Relaxed structures: 4H SiC(0001)B on Pnnm InS(101)

8 cells of SiC(0001)B on 1 of InS(101), with [11-20] along [10-1]; the film is strained by +0.5% and −2.7% in the plane and +0.3% along its normal. The learned potential PET-MAD placed the film on the substrate, for up to three pairs of terminations. DFT then relaxed up to 6 Å on each side of the interface, with the rest of the substrate held and the rest of the film rigid, and the same atoms of each slab alone.

The strained slab of 4H SiC(0001)B alone (80 C and 80 Si atoms), relaxed in r2SCAN+rVV10:
160
Lattice="5.9813 0 0 0 10.6999 0 0 0 38.4" pbc="T T F"
Si 0.577 3.6 7.262
Si 3.567 8.95 7.262
C 0.577 5.276 8.143
C 3.567 10.626 8.143
C 0.577 0.057 8.222
C 1.999 2.767 8.153
C 5.136 2.767 8.153
C 3.567 5.407 8.222
C 2.145 8.117 8.153
C 4.989 8.117 8.153
Si 3.567 1.801 8.533
Si 0.577 7.151 8.533
Si 0.577 1.712 8.853
Si 2.168 4.543 8.861
Si 4.967 4.543 8.861
Si 3.567 7.062 8.853
Si 1.976 9.893 8.861
Si 5.158 9.893 8.861
C 3.567 1.79 10.56
C 0.577 7.14 10.561
C 0.577 1.81 10.722
C 2.066 4.466 10.724
C 5.068 4.466 10.724
C 3.567 7.16 10.722
C 2.077 9.816 10.724
C 5.057 9.816 10.724
Si 2.084 0.897 11.307
Si 5.05 0.897 11.307
Si 3.567 3.545 11.307
Si 0.576 3.565 11.336
Si 2.06 6.247 11.307
Si 5.075 6.247 11.307
Si 0.577 8.895 11.307
Si 3.567 8.915 11.336
C 2.072 0.877 13.208
C 5.063 0.877 13.208
C 0.577 3.552 13.208
C 3.567 3.552 13.208
C 2.072 6.227 13.208
C 5.063 6.227 13.208
C 0.577 8.902 13.208
C 3.567 8.902 13.208
Si 0.577 1.785 13.842
Si 3.567 1.785 13.842
Si 2.072 4.46 13.842
Si 5.063 4.46 13.842
Si 0.577 7.135 13.842
Si 3.567 7.135 13.842
Si 2.072 9.81 13.842
Si 5.063 9.81 13.842
C 0.576 1.794 15.725
C 3.567 1.794 15.725
C 2.071 4.469 15.725
C 5.062 4.469 15.725
C 0.576 7.144 15.725
C 3.567 7.144 15.725
C 2.071 9.819 15.725
C 5.062 9.819 15.725
Si 0.576 0.027 16.366
Si 3.567 0.027 16.366
Si 2.071 2.702 16.366
Si 5.062 2.702 16.366
Si 0.576 5.377 16.366
Si 3.567 5.377 16.366
Si 2.071 8.052 16.366
Si 5.062 8.052 16.366
C 0.576 0.036 18.255
C 3.567 0.036 18.255
C 2.072 2.711 18.255
C 5.062 2.711 18.255
C 0.576 5.386 18.255
C 3.567 5.386 18.255
C 2.072 8.061 18.255
C 5.062 8.061 18.255
Si 0.577 1.803 18.889
Si 3.567 1.803 18.889
Si 2.072 4.478 18.889
Si 5.063 4.478 18.889
Si 0.577 7.153 18.889
Si 3.567 7.153 18.889
Si 2.072 9.828 18.889
Si 5.063 9.828 18.889
C 0.577 1.794 20.772
C 3.568 1.794 20.772
C 2.072 4.469 20.772
C 5.063 4.469 20.772
C 0.577 7.144 20.772
C 3.568 7.144 20.772
C 2.072 9.819 20.772
C 5.063 9.819 20.772
Si 2.073 0.886 21.413
Si 5.063 0.886 21.413
Si 0.577 3.561 21.413
Si 3.568 3.561 21.413
Si 2.073 6.236 21.413
Si 5.063 6.236 21.413
Si 0.577 8.911 21.413
Si 3.568 8.911 21.413
C 2.072 0.877 23.302
C 5.063 0.877 23.302
C 0.577 3.552 23.302
C 3.567 3.552 23.302
C 2.072 6.227 23.302
C 5.063 6.227 23.302
C 0.577 8.902 23.302
C 3.567 8.902 23.302
Si 0.577 1.785 23.936
Si 3.567 1.785 23.936
Si 2.072 4.46 23.936
Si 5.063 4.46 23.936
Si 0.577 7.135 23.936
Si 3.567 7.135 23.936
Si 2.072 9.81 23.936
Si 5.063 9.81 23.936
C 0.576 1.794 25.819
C 3.567 1.794 25.819
C 2.071 4.469 25.819
C 5.062 4.469 25.819
C 0.576 7.144 25.819
C 3.567 7.144 25.819
C 2.071 9.819 25.819
C 5.062 9.819 25.819
Si 0.576 0.027 26.46
Si 3.567 0.027 26.46
Si 2.071 2.702 26.46
Si 5.062 2.702 26.46
Si 0.576 5.377 26.46
Si 3.567 5.377 26.46
Si 2.071 8.052 26.46
Si 5.062 8.052 26.46
C 3.566 0.037 28.347
C 0.576 5.387 28.347
C 0.575 0.033 28.358
C 2.075 2.714 28.36
C 5.057 2.714 28.36
C 3.566 5.383 28.358
C 2.066 8.064 28.36
C 5.065 8.064 28.36
Si 0.576 1.803 28.913
Si 3.566 7.153 28.913
Si 3.566 1.813 29.009
Si 2.078 4.474 29.002
Si 5.056 4.474 29
Si 0.575 7.163 29.009
Si 2.065 9.824 29
Si 5.069 9.824 29.002
C 0.575 1.782 30.917
C 3.567 1.774 30.886
C 2.074 4.468 30.888
C 5.065 4.47 30.885
C 0.576 7.124 30.886
C 3.566 7.132 30.917
C 2.075 9.82 30.885
C 5.065 9.818 30.888
Si 2.112 0.856 31.177
Si 5.021 0.855 31.178
Si 0.578 3.588 31.186
Si 2.03 6.205 31.178
Si 5.102 6.206 31.177
Si 3.569 8.938 31.186
